Relaxed structures: amorphous SiO2/HfO2 with an oxide layer of 75% Nb and 25% Ra

Each slab has the added oxide between SiO2 below and HfO2 above. Learned potentials melted, quenched and relaxed it. DFT then relaxed only its middle, for up to 12 steps.

A slab (Hf24Nb6O113Ra2Si24), relaxed in r2SCAN:
169
Lattice="10.5 0 0 0 10.5 0 0 0 30" pbc="T T F"
O 3.78 10.468 5.289
O 1.109 0.936 5.368
O 6.567 9.819 5.548
O 9.047 0.356 5.579
O 8.426 7.992 5.706
Si 2.573 0.771 6.049
Si 8.095 9.594 6.08
Si 10.237 1.318 6.203
O 10.096 2.97 6.213
O 6.473 6.124 6.205
Si 5.128 10.182 6.213
O 3.135 2.263 6.387
O 8.878 5.301 6.452
Si 7.968 6.648 6.562
O 5.051 3.951 6.732
O 5.435 1.147 6.895
O 4.681 8.892 7.098
Si 4.541 2.48 7.183
Si 9.962 4.317 7.175
Si 5.628 5.337 7.356
O 0.673 5.413 7.455
O 2.347 10.496 7.484
O 8.275 9.634 7.693
O 10.433 0.871 7.758
O 2.32 7.533 7.873
O 4.578 6.407 7.963
O 7.896 7.128 8.131
Si 3.906 7.888 8.112
Si 0.96 6.769 8.349
O 10.276 7.886 8.336
Si 1.273 0.52 8.589
O 9.624 3.639 8.622
O 6.603 4.826 8.554
Si 8.754 8.41 8.645
O 4.354 2.448 8.79
O 1.872 1.781 9.373
O 4.094 8.569 9.58
O 0.924 9.897 9.704
Si 3.16 2.612 9.845
O 1.335 6.456 9.874
O 2.602 4.128 9.96
O 8.284 8.864 10.101
Si 9.585 3.545 10.242
Si 6.728 4.688 10.176
O 8.05 3.854 10.615
Si 1.613 5.138 10.727
O 6.867 6.168 10.792
O 10.055 2.164 10.952
O 5.486 4.009 10.97
O 0.109 4.583 10.951
O 3.821 2.054 11.196
Si 3.928 8.639 11.188
Si 0.933 9.444 11.272
O 2.332 8.662 11.544
O 10.156 8.533 11.726
Si 8.564 8.958 11.695
O 4.804 7.421 11.803
O 4.574 9.934 11.942
Si 4.953 2.894 12.033
O 2.35 5.591 12.096
Si 6.307 6.897 12.114
O 0.792 0.28 12.158
O 8.329 10.406 12.346
Si 0.24 1.767 12.391
O 7.486 7.98 12.457
O 6.155 2.013 12.61
O 1.574 2.54 12.925
O 4.023 3.48 13.257
O 6.103 5.924 13.401
O 9.557 2.132 13.521
Si 4.455 10.148 13.556
Hf 7.544 1.104 13.727
O 0.268 4.733 13.847
O 3.594 0.981 13.87
Si 2.907 2.45 13.889
Nb 1.746 5.807 13.865
O 1.143 7.516 14.027
O 3.631 8.894 14.195
O 5.939 10.173 14.275
Nb 9.166 3.949 14.683
O 8.341 5.608 14.681
O 0.91 10.235 14.693
O 7.561 2.947 14.941
Nb 1.938 8.932 15.164
O 2.823 5.661 15.34
Nb 6.472 5.743 15.269
O 8.175 0.174 15.408
O 2.504 2.912 15.386
O 5.194 4.447 15.735
O 6.008 7.422 15.795
Hf 6.962 9.274 16.051
O 5.326 1.761 16.24
O 9.899 3.879 16.323
O 3.03 10.207 16.412
Ra 10.401 1.085 16.726
O 1.091 8.198 16.724
O 8.468 8.173 16.74
Hf 3.232 4.253 16.818
Nb 6.299 3.161 17.149
O 7.334 4.965 17.092
Nb 4.18 0.685 17.382
O 5.987 9.974 17.625
O 7.958 2.53 17.693
Hf 10.027 7.917 17.84
O 3.131 2.182 17.97
O 4.825 4.147 18.129
O 2.188 5.268 18.13
Hf 9.155 4.207 18.317
O 10.125 6.038 18.646
O 0.034 2.852 18.677
O 10.045 9.693 18.653
O 5.699 1.996 18.808
O 3.929 10.14 19.015
Ra 6.101 6.216 19.636
O 7.485 8.643 19.718
Hf 6.009 9.962 19.799
Hf 3.904 2.611 19.945
O 7.867 4.1 19.851
Hf 1.368 5.754 19.944
O 2.177 7.696 20.096
O 7.609 0.673 20.322
O 2.47 3.95 20.313
Hf 0.87 2.509 20.441
Hf 9.136 9.654 20.426
O 2.445 1.165 20.462
Hf 6.875 2.536 20.5
Hf 2.93 9.413 20.65
O 5.246 3.909 20.816
O 0.026 4.418 20.832
O 4.798 8.497 20.754
O 10.229 0.9 20.917
O 5.098 1.061 20.942
O 10.073 8.001 20.885
O 1.196 2.655 22.5
O 6.449 2.656 22.506
O 1.2 6.151 22.499
O 6.449 6.157 22.507
O 1.198 9.653 22.5
O 6.452 9.652 22.505
O 3.924 2.658 22.702
O 9.17 2.656 22.694
O 3.922 6.159 22.701
O 9.172 6.159 22.693
O 3.921 9.66 22.702
O 9.174 9.656 22.694
Hf 5.038 0.908 22.994
Hf 10.287 0.908 22.982
Hf 5.038 4.41 22.991
Hf 10.286 4.407 22.98
Hf 5.036 7.91 22.993
Hf 10.288 7.907 22.981
Hf 2.45 2.657 24.087
Hf 7.703 2.655 24.088
Hf 2.45 6.155 24.087
Hf 7.705 6.157 24.088
Hf 2.449 9.656 24.088
Hf 7.706 9.654 24.088
O 1.157 0.907 24.455
O 3.597 0.908 24.517
O 6.412 0.906 24.463
O 8.853 0.906 24.51
O 1.157 4.408 24.455
O 3.598 4.407 24.515
O 6.41 4.41 24.463
O 8.851 4.407 24.507
O 1.156 7.907 24.455
O 3.596 7.907 24.516
O 6.41 7.912 24.462
O 8.853 7.905 24.511

A slab (Hf24Nb6O113Ra2Si24), relaxed in r2SCAN:
169
Lattice="10.5 0 0 0 10.5 0 0 0 30" pbc="T T F"
O 0.8 4.905 5.316
O 2.121 7.28 5.3
O 3.674 9.359 5.605
O 4.831 1.484 5.71
O 0.813 2.128 5.662
O 10.127 7.461 5.671
O 3.021 3.514 5.777
Si 0.868 6.426 5.884
O 6.137 9.443 5.941
Si 1.425 3.586 6.064
O 0.05 10.174 6.074
Si 4.831 10.38 6.184
Si 3.241 7.932 6.272
O 5.405 4.219 6.45
Si 4.372 2.923 6.465
O 4.287 6.705 6.456
Si 9.913 8.779 6.625
O 6.742 6.724 6.693
Si 0.687 0.964 6.811
Si 6.857 8.357 6.936
O 8.355 8.876 6.854
Si 5.452 5.758 7.063
O 1.055 6.288 7.502
O 2.126 0.716 7.554
O 1.073 3.748 7.64
O 2.691 8.242 7.789
O 4.603 10.493 7.776
O 10.264 1.556 8.035
O 4.023 2.496 8.008
O 0.096 8.623 8.087
Si 3.498 0.993 8.406
Si 1.317 7.613 8.392
O 6.269 8.581 8.422
O 5.309 5.519 8.67
Si 0.381 2.865 8.794
O 6.934 3.309 9.197
Si 5.748 4.203 9.489
O 1.679 2.681 9.779
O 9.748 3.387 9.839
O 1.361 7.193 9.92
O 3.45 0.582 9.96
Si 6.139 8.959 9.993
O 6.475 10.479 10.447
O 4.596 8.752 10.519
O 7.245 8.02 10.739
O 4.798 4.145 10.764
Si 3.518 9.871 11.06
O 8.432 1.431 11.18
Si 0.987 8.067 11.227
O 9.912 8.484 11.182
O 1.989 9.328 11.199
Si 9.411 2.681 11.275
Si 1.739 2.984 11.372
Si 6.985 0.897 11.686
O 8.778 6.155 11.726
Si 8.534 7.762 11.674
O 1.673 4.559 11.802
O 3.161 2.424 11.865
O 5.854 2.044 11.976
O 0.372 2.283 11.954
Si 4.635 3.097 12.005
O 8.691 3.664 12.333
O 1.267 7.11 12.478
O 3.935 10.351 12.559
Si 8.908 5.124 12.957
Si 1.356 5.596 13.008
O 7.278 0.12 13.081
O 8.229 8.17 13.196
O 4.561 3.992 13.342
O 10.379 5.215 13.654
O 7.81 5.263 14.134
O 2.351 5.577 14.26
Nb 3.751 0.124 14.49
Nb 7.197 9.179 14.455
O 3.157 1.919 14.553
O 2.292 9.407 14.592
O 5.473 10.005 14.886
O 6.453 7.483 15.044
Nb 4.041 3.581 15.148
O 5.622 2.618 15.335
Nb 6.889 5.766 15.703
O 8.446 9.406 15.744
O 0.533 7.789 15.768
Ra 9.417 1.719 15.908
O 5.142 5.148 15.933
Hf 1.608 6.096 16.122
O 2.284 4.085 16.268
Nb 2.067 9.145 16.511
O 3.411 10.45 16.5
O 7.591 4.128 16.764
O 2.84 7.45 16.869
O 3.976 2.79 17.134
O 7.936 6.622 17.127
O 0.429 9.934 17.172
Hf 6.066 2.745 17.335
Hf 9.605 8.03 17.271
O 7.353 1.271 17.377
O 1.06 2.077 17.38
O 0.163 5.852 17.485
Si 2.393 3.015 17.629
O 8.593 9.168 18.608
Hf 8.019 5.076 18.727
O 2.155 4.12 18.848
O 6.164 4.226 18.87
O 0.303 7.892 18.894
O 2.463 9.71 18.933
Hf 0.855 0.661 18.965
O 2.76 1.73 18.983
O 9.42 1.179 19.105
O 5.529 1.714 19.077
O 9.59 4.018 19.103
O 5.594 9.749 19.06
Hf 7.473 0.264 19.23
Hf 0.866 5.761 19.521
Nb 4.124 0.283 19.632
O 2.643 6.691 19.717
O 8.343 6.697 19.815
Ra 5.534 7.234 20.302
Hf 9.349 8.315 20.516
O 0.793 1.854 20.634
Hf 9.399 2.712 20.607
Hf 2.491 3.063 20.643
Hf 5.896 3.069 20.626
Hf 2.003 8.354 20.56
O 7.555 1.761 20.669
O 0.466 9.713 20.864
O 4.178 4.255 21.028
O 7.603 4.285 20.973
O 3.854 9.419 21.016
O 7.749 9.538 21.001
O 4.114 1.577 21.057
O 0.78 4.351 21.056
O 0.457 7.029 21.105
O 2.35 3.135 22.689
O 5.847 3.137 22.691
O 9.348 3.132 22.693
O 2.349 8.384 22.705
O 5.847 8.385 22.705
O 9.348 8.381 22.704
O 2.349 0.41 22.893
O 5.852 0.41 22.895
O 9.35 0.404 22.898
O 2.349 5.662 22.89
O 5.854 5.662 22.895
O 9.351 5.66 22.891
Hf 0.6 4.547 23.175
Hf 4.1 4.55 23.175
Hf 7.602 4.548 23.178
Hf 0.601 9.795 23.189
Hf 4.099 9.797 23.189
Hf 7.598 9.795 23.191
Hf 2.351 1.886 24.274
Hf 5.85 1.885 24.276
Hf 9.351 1.881 24.277
Hf 2.35 7.128 24.284
Hf 5.852 7.131 24.286
Hf 9.351 7.128 24.284
O 0.603 3.176 24.646
O 4.096 3.178 24.646
O 7.596 3.174 24.648
O 0.6 0.737 24.707
O 4.1 0.739 24.705
O 7.6 0.736 24.71
O 0.599 5.982 24.706
O 4.1 5.983 24.704
O 7.605 5.981 24.709
O 0.6 8.423 24.66
O 4.098 8.423 24.66
O 7.595 8.422 24.662

A slab (Hf24Nb6O113Ra2Si24), relaxed in r2SCAN:
169
Lattice="10.5 0 0 0 10.5 0 0 0 30" pbc="T T F"
O 8.537 1.519 5.421
O 7.318 6.586 5.523
O 7.627 9.33 5.457
O 8.149 4.062 5.696
O 9.685 7.836 5.653
O 0.241 3.421 5.763
O 1.026 5.926 5.927
Si 9.214 2.897 6.08
O 5.529 4.662 6.068
Si 8.112 7.9 6.087
Si 7.677 0.293 6.151
O 2.837 4.144 6.315
Si 7.079 5.138 6.257
Si 0.442 7.311 6.505
O 6.146 0.677 6.585
Si 1.261 4.443 6.565
O 1.574 8.473 6.771
Si 4.309 4.074 6.993
O 4.557 2.524 7.306
O 8.451 0.153 7.569
O 9.367 2.627 7.678
O 7.882 7.853 7.708
O 7.405 5.312 7.849
Si 5.653 1.527 7.904
O 10.353 6.924 7.956
O 3.285 7.091 8.069
O 0.984 4.418 8.184
Si 2.449 8.462 8.155
Si 8.473 1.536 8.438
O 4.376 4.827 8.428
O 7.002 2.208 8.507
O 3.362 9.729 8.503
Si 7.291 6.694 8.697
O 5.745 7.101 8.845
Si 4.351 6.326 9.004
O 5.115 0.811 9.214
Si 0.096 7.514 9.442
O 1.522 8.278 9.471
Si 3.837 0.067 9.772
Si 0.812 4.676 9.809
O 9.603 8.707 9.819
O 8.835 0.855 9.898
O 0.127 6.104 10.246
O 7.788 6.673 10.254
O 2.662 1.016 10.509
O 2.263 4.709 10.483
O 4.102 6.332 10.547
Si 8.82 9.876 10.617
O 0.036 3.514 10.694
O 7.391 9.17 10.986
O 4.22 9.87 11.194
Si 3.386 5.248 11.501
Si 7.408 7.618 11.588
O 4.348 3.954 11.78
Si 3.149 0.384 11.966
O 9.609 10.044 12.019
O 5.967 7.204 12.233
Si 0.265 3.208 12.28
O 0.426 1.629 12.642
O 8.549 7.526 12.747
O 3.34 6.289 12.767
O 1.567 4.043 12.921
O 3.904 1.507 12.958
Si 4.593 3.006 13.054
O 2.454 10.031 13.116
Si 9.939 0.493 13.267
Si 4.696 7.107 13.253
O 6.148 2.689 13.384
O 9.761 3.847 13.424
O 8.58 1.231 13.822
O 4.465 8.555 13.928
O 6.014 10.487 13.893
Si 0.577 4.544 14.205
O 0.316 6.113 14.289
Hf 9.819 7.818 14.302
O 4.036 3.737 14.381
O 10.478 9.924 14.393
O 5.112 6.187 14.527
Nb 6.862 1.401 14.622
Nb 3.881 10.322 14.597
O 2.318 1.114 15.134
O 1.088 3.785 15.552
Nb 5.071 4.699 15.706
O 8.567 7.821 15.773
O 4.906 0.846 15.941
O 6.852 5.357 15.956
O 0.559 8.075 16.048
O 3.138 9.317 15.983
O 6.332 2.96 16.087
O 7.771 0.623 16.291
Hf 1.232 9.945 16.309
O 0.06 1.16 16.534
Ra 6.068 8.218 16.493
Nb 2.063 2.366 16.563
O 3.734 3.107 16.846
O 4.41 5.683 17.153
O 9.335 3.251 17.265
O 9.327 5.609 17.254
Nb 8.968 1.403 17.465
Hf 7.588 4.385 17.463
Hf 9.682 7.646 17.507
O 2.277 0.806 17.651
Hf 5.277 1.829 17.74
O 0.364 9.347 18.203
O 7.337 2.241 18.346
O 1.255 6.041 18.258
O 1.244 3.254 18.409
O 8.04 8.532 18.419
O 5.849 10.464 18.484
O 5.771 3.831 18.561
Nb 10.421 4.731 18.624
O 6.879 6.204 18.588
Hf 4.925 5.654 19.14
O 9.052 0.623 19.252
O 3.921 2.049 19.4
O 3.716 7.258 19.421
O 9.733 6.619 19.467
O 8.677 4.205 19.565
Ra 3.626 9.886 19.914
Hf 7.29 10.044 19.896
Hf 2.357 2.966 20.119
O 3.343 4.773 20.069
Hf 2.015 6.5 20.086
Hf 7.938 7.054 20.142
Hf 0.049 9.945 20.1
Hf 7.07 3.204 20.197
O 1.111 1.234 20.624
O 0.862 4.734 20.563
O 6.325 8.403 20.617
O 6.488 1.323 20.7
O 6.212 4.968 20.741
O 1.253 8.368 20.652
O 8.977 8.848 20.652
O 2.343 3.11 22.315
O 7.59 3.115 22.294
O 2.341 6.615 22.318
O 7.588 6.619 22.297
O 2.343 10.117 22.317
O 7.588 10.126 22.293
O 5.061 3.117 22.498
O 10.316 3.112 22.503
O 5.059 6.619 22.495
O 10.316 6.616 22.505
O 5.059 10.118 22.496
O 10.315 10.115 22.5
Hf 0.933 1.364 22.797
Hf 6.178 1.368 22.777
Hf 0.93 4.863 22.8
Hf 6.177 4.868 22.778
Hf 0.931 8.366 22.799
Hf 6.176 8.37 22.776
Hf 3.597 3.114 23.897
Hf 8.838 3.113 23.883
Hf 3.598 6.616 23.898
Hf 8.839 6.616 23.884
Hf 3.598 10.116 23.898
Hf 8.839 10.117 23.882
O 7.546 8.375 24.247
O 2.302 1.368 24.274
O 4.747 1.365 24.315
O 7.546 1.372 24.254
O 9.988 1.363 24.316
O 2.301 4.865 24.274
O 4.745 4.868 24.312
O 7.545 4.87 24.251
O 9.985 4.863 24.315
O 2.302 8.367 24.274
O 4.746 8.366 24.314
O 9.986 8.367 24.317

A slab (Hf24Nb6O113Ra2Si24), relaxed in r2SCAN:
169
Lattice="10.5 0 0 0 10.5 0 0 0 30" pbc="T T F"
O 8.62 4.161 5.212
O 5.714 4.137 5.404
O 0.747 5.16 5.37
O 2.702 7.331 5.497
O 5.277 7.773 5.683
O 3.892 2.138 5.832
O 7.341 6.293 5.821
Si 7.195 4.681 5.882
Si 10.064 4.243 6.031
O 3.81 9.864 6.009
O 3.202 4.806 6.12
Si 2.022 5.938 6.086
Si 4.367 3.67 6.254
Si 3.845 8.242 6.251
O 0.061 2.708 6.38
Si 6.628 7.547 6.537
O 7.486 8.92 6.469
O 9.301 0.423 6.65
Si 3.911 0.792 6.79
Si 8.727 9.537 7.301
O 7.202 4.192 7.42
O 9.757 8.275 7.383
Si 9.943 1.676 7.504
O 9.688 4.899 7.482
O 1.394 6.51 7.469
O 2.667 0.768 7.8
O 5.21 1.019 7.785
O 4.679 3.568 7.844
O 3.847 7.892 7.855
O 6.277 7.185 8.104
Si 0.535 7.675 8.19
Si 8.517 4.153 8.339
O 1.433 8.998 8.433
O 8.979 2.593 8.456
O 0.371 0.977 8.636
Si 1.675 0.043 8.837
Si 5.148 2.332 8.772
O 8.257 10.079 8.751
Si 4.896 7.31 8.962
O 6.516 2.677 9.571
O 8.283 5.047 9.61
O 10.486 7.068 9.581
O 4.137 6.047 9.702
O 4.03 2.192 9.928
O 5.388 8.155 10.249
O 2.222 0.093 10.33
Si 8.406 10.145 10.38
O 1.766 5.687 10.943
O 9.924 9.965 10.917
O 7.811 1.011 11.043
O 7.711 8.851 11.045
Si 6.99 2.403 11.114
Si 3.379 5.703 11.123
Si 0.407 6.558 11.053
Si 8.217 5.186 11.194
Si 6.524 7.849 11.384
Si 4.112 2.63 11.486
O 7.079 6.313 11.5
O 3.821 4.22 11.635
O 7.827 3.682 11.703
O 9.682 5.681 11.689
Si 2.557 0.171 11.903
O 5.629 2.295 12.001
O 0.683 7.861 11.969
O 3.641 9.512 12.173
O 3.068 1.674 12.264
O 3.723 6.805 12.265
Si 0.044 9.32 12.283
O 1.215 10.336 12.741
O 5.836 8.188 12.807
Si 4.201 8.22 12.952
O 9.451 9.11 13.457
O 3.871 8.225 14.52
O 4.183 0.352 14.663
O 6.933 2.372 14.932
O 7.049 10.309 14.919
Nb 8.621 9.434 15.143
O 9.512 0.879 15.268
Nb 5.549 1.093 15.619
O 1.483 9.701 15.614
O 7.906 7.931 15.916
O 1.199 2.322 16.049
Nb 3.294 9.533 16.031
Nb 8.329 2.05 16.145
Ra 5.216 6.317 16.056
O 4.535 2.548 16.317
O 8.88 3.85 16.27
O 2.857 4.721 16.345
Nb 2.738 3.003 16.836
Hf 0.628 0.533 16.854
O 9.583 9.494 16.901
O 3.323 8.043 16.996
O 5.109 10.258 16.976
O 9.916 6.34 17.246
O 6.94 1.368 17.289
O 2.637 0.618 17.395
O 7.363 6.11 17.695
O 9.512 1.584 17.788
Nb 8.995 4.843 17.856
Hf 8.759 7.854 17.924
Ra 1.971 6.221 18.4
O 2.351 3.015 18.698
O 10.449 4.274 18.895
Hf 5.913 0.372 18.969
O 5.063 7.395 18.988
O 7.71 9.55 18.989
O 7.658 4.177 19.133
O 4.573 4.787 19.097
O 10.439 8.109 19.131
O 0.774 0.12 19.172
O 4.142 9.877 19.301
Hf 9.202 0.578 19.507
Hf 2.755 0.855 19.555
O 4.668 1.857 19.6
Hf 6.237 5.884 19.589
O 8.156 6.997 19.793
O 7.406 1.467 20
Hf 4.06 3.586 20.575
O 2.428 7.621 20.565
Hf 4.305 8.355 20.628
O 9.766 2.077 20.691
Hf 0.781 3.522 20.694
Hf 0.878 8.879 20.666
Hf 7.976 3.24 20.84
Hf 7.533 8.517 20.864
O 2.372 2.212 20.997
O 5.97 9.846 21.05
O 2.399 4.751 21.117
O 6.042 4.344 21.176
O 9.395 9.715 21.163
O 2.45 10.09 21.198
O 9.499 4.556 21.289
O 5.995 7.188 21.252
O 0.719 3.476 22.85
O 4.218 3.481 22.847
O 7.726 3.476 22.849
O 0.723 8.725 22.858
O 4.222 8.729 22.855
O 7.731 8.724 22.858
O 4.22 0.755 23.047
O 4.222 6.008 23.043
O 7.723 6.004 23.047
O 0.718 0.753 23.053
O 7.723 0.751 23.052
O 0.721 6.003 23.05
Hf 2.472 4.893 23.331
Hf 5.971 4.894 23.33
Hf 9.472 4.891 23.335
Hf 2.469 10.141 23.34
Hf 5.97 10.142 23.339
Hf 9.472 10.139 23.344
Hf 0.719 2.23 24.438
Hf 4.219 2.231 24.432
Hf 7.721 2.228 24.436
Hf 0.722 7.476 24.442
Hf 4.224 7.477 24.437
Hf 7.725 7.475 24.441
O 2.469 3.526 24.806
O 5.968 3.525 24.802
O 9.47 3.524 24.811
O 2.471 8.773 24.814
O 5.973 8.773 24.811
O 9.475 8.771 24.82
O 2.47 1.085 24.862
O 5.968 1.084 24.86
O 9.469 1.083 24.866
O 2.475 6.33 24.859
O 5.972 6.331 24.858
O 9.471 6.329 24.863

A slab (Hf24Nb6O113Ra2Si24), relaxed in r2SCAN:
169
Lattice="10.5 0 0 0 10.5 0 0 0 30" pbc="T T F"
O 3.919 6.022 5.344
O 6.755 5.609 5.354
O 9.316 6.219 5.361
O 10.026 8.776 5.36
O 8.464 3.611 5.528
O 1.366 6.71 5.526
O 8.96 0.891 5.742
Si 8.218 5.173 5.927
Si 10.4 7.28 5.928
O 2.693 2.35 6.041
Si 5.292 5.45 6.027
O 5.055 3.831 6.095
O 0.951 0.298 6.208
Si 9.948 10.167 6.21
Si 8.991 2.382 6.447
Si 2.692 6.386 6.378
O 4.995 1.237 6.735
Si 4.161 2.634 6.712
O 0.071 2.704 6.719
Si 1.38 1.749 6.806
O 3.12 7.67 7.272
O 5.299 9.043 7.346
O 5.401 6.365 7.394
O 2.547 5.173 7.471
O 8.339 5.241 7.546
O 10.437 7.407 7.559
O 9.418 9.768 7.709
O 8.08 2.36 7.801
Si 5.199 0.071 7.861
Si 4.609 7.704 7.929
O 3.86 3.095 8.234
O 1.715 1.569 8.369
O 6.625 0.3 8.569
Si 9.597 8.398 8.558
O 3.906 0.121 8.839
Si 3.162 4.442 8.799
O 8.208 7.57 8.828
Si 8.342 5.941 8.987
Si 7.592 1.492 9.063
Si 2.594 0.792 9.493
O 4.372 5.145 9.609
O 4.493 7.695 9.564
O 8.959 1.103 9.837
O 7.135 5.289 9.834
O 1.945 4.395 9.864
O 9.662 5.799 9.918
O 10.398 8.601 9.936
O 6.675 2.282 10.149
O 1.724 10.187 10.27
O 2.969 1.86 10.647
Si 4.383 6.434 10.59
Si 0.601 9.425 11.174
Si 9.552 1.372 11.326
O 0.389 2.289 11.344
Si 2.013 4.932 11.401
Si 6.867 5.352 11.435
Si 9.704 6.124 11.516
O 3.012 6.238 11.471
O 5.654 6.425 11.607
Si 6.809 2.45 11.749
O 9.983 10.41 11.848
Si 1.939 2.187 11.865
O 0.571 5.369 11.941
O 6.369 3.966 12.081
O 8.29 5.621 12.145
O 8.343 2.071 12.169
O 9.86 7.581 12.179
O 2.423 3.671 12.346
O 1.449 8.935 12.532
O 5.793 1.583 12.67
O 2.075 0.997 12.941
O 4.357 9.702 13.633
Hf 0.404 7.614 13.908
Nb 2.597 10.075 14.105
Nb 5.298 1.543 14.514
O 0.16 2.825 14.549
O 0.149 5.736 14.501
O 7.354 7.934 14.758
O 2.11 8.287 14.79
O 3.559 1.28 15.043
Si 0.663 4.296 15.016
Hf 5.601 8.706 15.117
O 9.895 8.735 15.136
O 2.282 4.346 15.221
O 6.287 0.29 15.425
O 4.477 7.117 15.494
O 5.897 2.893 15.625
O 1.361 0.338 15.694
O 3.899 9.575 16.127
Hf 0.032 1.835 16.342
Nb 8.53 8.245 16.342
O 8.496 1.717 16.484
O 0.124 4.066 16.62
Nb 3.033 7.691 16.749
O 8.998 6.555 16.938
O 6.497 8.548 16.996
Nb 2.868 0.366 17.146
Nb 6.786 1.838 17.212
O 2.015 2.245 17.234
Hf 2.466 4.332 17.205
Ra 6.234 5.699 17.242
O 1.779 6.275 17.182
O 2.02 9.123 17.566
O 4.619 1.24 17.676
O 8.748 9.277 17.86
O 4.193 7.465 18.111
O 4.107 4.465 18.224
O 6.821 3.283 18.333
Hf 10.227 5.485 18.275
O 10.394 1.279 18.432
O 6.774 0.659 18.659
O 1.251 4.178 18.884
Hf 6.759 9.072 18.985
O 2.729 0.463 19.096
O 8.783 4.761 19.309
Hf 1.534 2.245 19.373
O 0.104 6.936 19.533
O 7.53 7.34 19.503
Hf 4.718 1.065 19.78
Ra 2.685 8.236 20.209
O 5.216 9.647 20.206
Hf 9.459 0.676 20.26
O 3.287 2.566 20.257
Hf 7.385 3.814 20.374
Hf 4.043 4.482 20.354
O 8.094 9.658 20.437
Hf 9.2 7.941 20.454
O 8.285 2.148 20.632
O 5.878 5.316 20.69
O 2.751 5.736 20.746
O 5.732 2.499 20.76
O 0.146 9.399 20.797
O 0.414 2.028 20.898
O 4.322 0.555 22.455
O 9.572 0.56 22.452
O 4.326 4.055 22.455
O 9.575 4.061 22.454
O 4.328 7.561 22.458
O 9.579 7.553 22.455
O 1.597 0.554 22.648
O 6.851 4.056 22.649
O 1.606 7.554 22.649
O 6.847 0.556 22.651
O 1.601 4.055 22.65
O 6.853 7.553 22.651
Hf 0.483 2.305 22.936
Hf 5.733 2.306 22.939
Hf 0.485 5.806 22.939
Hf 5.737 5.805 22.939
Hf 0.486 9.303 22.935
Hf 5.734 9.304 22.94
Hf 3.068 0.553 24.037
Hf 8.318 0.555 24.037
Hf 3.068 4.053 24.039
Hf 8.32 4.056 24.038
Hf 3.072 7.554 24.04
Hf 8.322 7.554 24.039
O 4.36 2.304 24.407
O 9.61 2.308 24.405
O 4.363 5.802 24.408
O 9.614 5.805 24.41
O 4.363 9.306 24.413
O 9.612 9.307 24.403
O 1.919 2.303 24.465
O 7.17 2.307 24.466
O 1.922 5.805 24.468
O 7.173 5.805 24.468
O 1.921 9.303 24.464
O 7.172 9.304 24.465
